Relaxed point defects in CsTlMgSnO4 (R3)

Each is one defect in a periodic cell, named by the atoms that it adds and removes. Nearby atoms may have rearranged, and its site needn't be the most stable one. Unless it was free, the lattice is the bulk crystal's, which may come from another functional.

One O vacancy (Cs6Mg6O23Sn6Tl6, charge +2), loosely relaxed in r2SCAN:
47
Lattice="2.8951 8.3575 -5.227 8.6854 1.6715 5.227 8.6854 -1.6715 -5.227" pbc="T T T"
O 9.549 6.748 -8.026
Mg 8.659 5.075 -7.527
Tl 11.582 6.809 -6.626
O 8.679 4.836 -5.605
O 14.462 4.89 -5.57
Cs 8.673 -1.601 -5.234
Cs 11.624 3.271 -5.063
Sn 8.649 4.939 -3.669
Sn 5.807 0 -3.583
Sn 11.574 0 -3.571
Sn 14.531 5.002 -3.637
Sn 2.914 5.032 -3.203
O 18.38 5.205 -3.068
Mg 11.574 6.688 -3.115
O 3.689 3.294 -2.971
O 9.691 6.496 -3.03
O 3.982 6.605 -2.954
O 15.514 6.569 -2.963
O 12.346 8.41 -2.972
O 9.73 0.092 -2.861
O 6.834 1.55 -2.931
O 9.519 3.359 -2.873
O 6.844 5.112 -2.911
O 12.685 5.162 -2.931
O 12.553 1.539 -2.803
O 15.278 3.368 -2.834
O 6.628 8.403 -2.84
Mg 8.692 1.672 -2.301
Mg 14.448 1.674 -2.252
Mg 5.875 6.692 -2.27
Mg 2.87 1.597 -2.239
Tl 17.339 3.333 -1.457
Tl 14.419 8.308 -1.533
Tl 8.758 8.361 -1.525
Tl 5.88 3.296 -1.449
Tl 11.562 3.39 -1.435
O 8.605 1.694 -0.356
O 14.495 1.615 -0.296
O 2.883 1.727 -0.289
Cs 5.698 0.019 -0.019
Cs 11.661 0.054 -0.017
Cs 8.657 4.999 -0.029
Cs 14.512 4.967 -0.02
Sn 8.638 1.728 1.58
O 6.815 1.819 2.319
O 9.704 3.194 2.346
O 12.668 1.767 2.4

One O vacancy (Cs6Mg6O23Sn6Tl6), loosely relaxed in r2SCAN:
47
Lattice="2.8951 8.3575 -5.227 8.6854 1.6715 5.227 8.6854 -1.6715 -5.227" pbc="T T T"
O 9.492 6.688 -8.128
O 12.562 4.865 -8.031
Mg 8.722 4.978 -7.53
Tl 11.584 6.63 -6.716
O 8.672 5.032 -5.569
O 14.52 5.026 -5.56
Cs 11.602 3.324 -5.325
Cs 8.699 -1.584 -5.2
Sn 2.915 5.021 -3.805
Sn 5.766 -0.03 -3.603
Sn 11.585 0.001 -3.602
Sn 8.647 4.984 -3.635
Sn 14.523 5.01 -3.624
O 9.765 0.124 -2.86
O 6.809 1.483 -2.893
O 12.606 1.531 -2.89
O 9.454 3.345 -2.901
O 15.285 3.362 -2.875
O 6.826 5.16 -2.923
O 12.684 5.156 -2.907
O 9.693 6.49 -2.885
O 15.521 6.541 -2.892
O 6.614 8.395 -2.853
O 12.358 8.414 -2.874
O 3.703 3.413 -2.801
O 18.477 5.11 -2.846
Mg 11.577 6.689 -2.723
Mg 8.667 1.649 -2.277
Mg 2.917 1.702 -2.274
Mg 14.47 1.68 -2.271
Mg 5.756 6.695 -2.294
Tl 11.558 3.334 -1.53
Tl 5.748 3.357 -1.507
Tl 17.443 3.398 -1.503
Tl 14.502 8.344 -1.452
Tl 8.679 8.368 -1.461
O 2.888 1.615 -0.312
O 14.398 1.643 -0.318
O 8.704 1.677 -0.321
Cs 5.784 0.019 -0.003
Cs 11.576 0.018 0.002
Cs 14.516 4.934 -0.001
Cs 8.648 4.988 -0.003
Sn 8.678 1.719 1.615
O 6.851 1.814 2.345
O 9.736 3.205 2.332
O 12.634 1.783 2.377

One O vacancy (Cs6Mg6O23Sn6Tl6, charge -2), loosely relaxed in r2SCAN:
47
Lattice="2.8951 8.3575 -5.227 8.6854 1.6715 5.227 8.6854 -1.6715 -5.227" pbc="T T T"
O 9.57 6.597 -8.189
Mg 8.659 4.918 -7.685
Tl 11.609 6.556 -6.719
Tl 6.053 6.363 -6.539
O 7.97 4.856 -5.879
O 14.454 4.759 -5.627
Cs 11.676 3.238 -5.319
Cs 5.804 3.122 -5.148
Sn 8.851 5.157 -3.88
Sn 2.957 4.955 -3.836
Sn 14.471 5.029 -3.707
Sn 5.819 -0.097 -3.568
Sn 11.585 -0.002 -3.542
O 15.54 6.616 -3.298
O 9.457 3.332 -3.008
O 6.97 5.144 -3.005
O 12.645 5.243 -2.99
O 12.262 8.399 -3.033
O 12.6 1.545 -2.866
O 9.762 0.127 -2.824
O 6.845 1.402 -2.838
O 15.222 3.448 -2.803
O 18.52 5.08 -2.839
O 3.923 6.488 -2.838
Mg 11.42 6.716 -2.78
O 6.593 8.377 -2.84
O 4.051 0.05 -2.716
O 3.72 3.381 -2.741
Mg 5.836 6.612 -2.363
Mg 8.688 1.697 -2.3
Mg 2.977 1.647 -2.212
Mg 14.448 1.733 -2.215
O 9.643 6.645 -2.147
Tl 5.885 3.467 -1.556
Tl 11.414 3.477 -1.629
Tl 17.436 3.441 -1.469
Tl 8.638 8.458 -1.24
O 2.888 1.622 -0.255
O 14.39 1.723 -0.268
O 8.677 1.807 -0.338
Cs 0.131 0.01 -0.025
Cs 11.526 0.199 0.04
Cs 8.631 4.998 -0.023
Cs 5.809 0.194 0.068
Sn 8.674 1.771 1.603
O 6.875 1.935 2.369
O 9.816 3.18 2.352

One O vacancy (Cs6Mg6O23Sn6Tl6, charge -1, atomic moments summing to 0.6 μB), loosely relaxed in r2SCAN:
47
Lattice="2.8951 8.3575 -5.227 8.6854 1.6715 5.227 8.6854 -1.6715 -5.227" pbc="T T T"
O 9.557 6.649 -8.175
O 9.82 3.454 -7.986
Mg 8.676 4.987 -7.585
Tl 11.605 6.562 -6.712
O 8.113 5.165 -5.723
O 14.513 4.863 -5.6
Cs 11.7 3.228 -5.295
Cs 5.822 3.221 -5.18
Sn 2.912 4.99 -3.805
Sn 8.78 5.043 -3.791
Sn 14.505 5.014 -3.671
Sn 5.8 -0.059 -3.584
Sn 11.579 -0.022 -3.562
O 15.525 6.589 -3.101
O 12.669 5.2 -2.965
O 12.318 8.411 -2.979
O 6.831 1.45 -2.875
O 12.601 1.512 -2.86
O 9.479 3.304 -2.938
O 6.95 5.111 -2.923
O 9.761 0.089 -2.817
O 3.704 3.398 -2.767
O 15.256 3.404 -2.829
O 3.918 6.501 -2.816
Mg 11.501 6.706 -2.839
O 6.611 8.37 -2.841
O 9.609 6.609 -2.66
Mg 8.68 1.652 -2.283
Mg 5.824 6.618 -2.336
Mg 2.949 1.671 -2.235
Mg 14.46 1.705 -2.238
Tl 11.49 3.392 -1.581
Tl 5.842 3.397 -1.527
Tl 17.443 3.4 -1.483
Tl 14.596 8.214 -1.384
Tl 8.664 8.409 -1.389
O 2.87 1.603 -0.274
O 14.389 1.683 -0.292
O 8.686 1.777 -0.329
Cs 8.651 5.013 -0.054
Cs 0.062 0.04 0.006
Cs 5.795 0.084 0.027
Cs 11.551 0.1 0.029
Sn 8.675 1.754 1.608
O 6.865 1.871 2.369
O 9.771 3.205 2.351
O 12.693 1.749 2.455

One O vacancy (Cs6Mg6O23Sn6Tl6, charge +1, atomic moments summing to 0.7 μB), loosely relaxed in r2SCAN:
47
Lattice="2.8951 8.3575 -5.227 8.6854 1.6715 5.227 8.6854 -1.6715 -5.227" pbc="T T T"
O 9.535 6.715 -8.078
O 12.589 4.888 -8.02
Mg 8.698 5.024 -7.521
Tl 11.579 6.701 -6.658
O 8.645 4.989 -5.579
O 14.552 4.96 -5.559
Cs 8.691 -1.585 -5.225
Cs 11.614 3.296 -5.239
Sn 5.787 -0.02 -3.584
Sn 11.574 -0.002 -3.577
Sn 2.922 5.025 -3.587
Sn 8.637 4.962 -3.645
Sn 14.539 5.005 -3.626
O 12.684 5.16 -2.957
Mg 11.571 6.69 -3.029
O 6.816 1.516 -2.906
O 9.481 3.342 -2.91
O 6.823 5.132 -2.914
O 18.447 5.136 -2.877
O 9.689 6.489 -2.946
O 15.523 6.557 -2.92
O 12.349 8.414 -2.944
O 9.742 0.096 -2.845
O 12.578 1.534 -2.849
O 3.7 3.374 -2.81
O 15.287 3.366 -2.841
O 6.619 8.398 -2.838
Mg 8.677 1.657 -2.288
Mg 14.457 1.679 -2.256
Mg 5.809 6.692 -2.272
Mg 2.895 1.652 -2.247
Tl 5.815 3.337 -1.469
Tl 11.557 3.373 -1.524
Tl 17.406 3.36 -1.474
Tl 14.454 8.318 -1.493
Tl 8.719 8.364 -1.494
O 2.865 1.643 -0.29
O 14.437 1.628 -0.3
O 8.661 1.707 -0.339
Cs 5.726 0.021 -0.007
Cs 11.623 0.048 -0.01
Cs 14.519 4.935 -0.013
Cs 8.66 4.994 -0.024
Sn 8.656 1.734 1.597
O 6.834 1.821 2.335
O 9.722 3.205 2.341
O 12.653 1.771 2.402
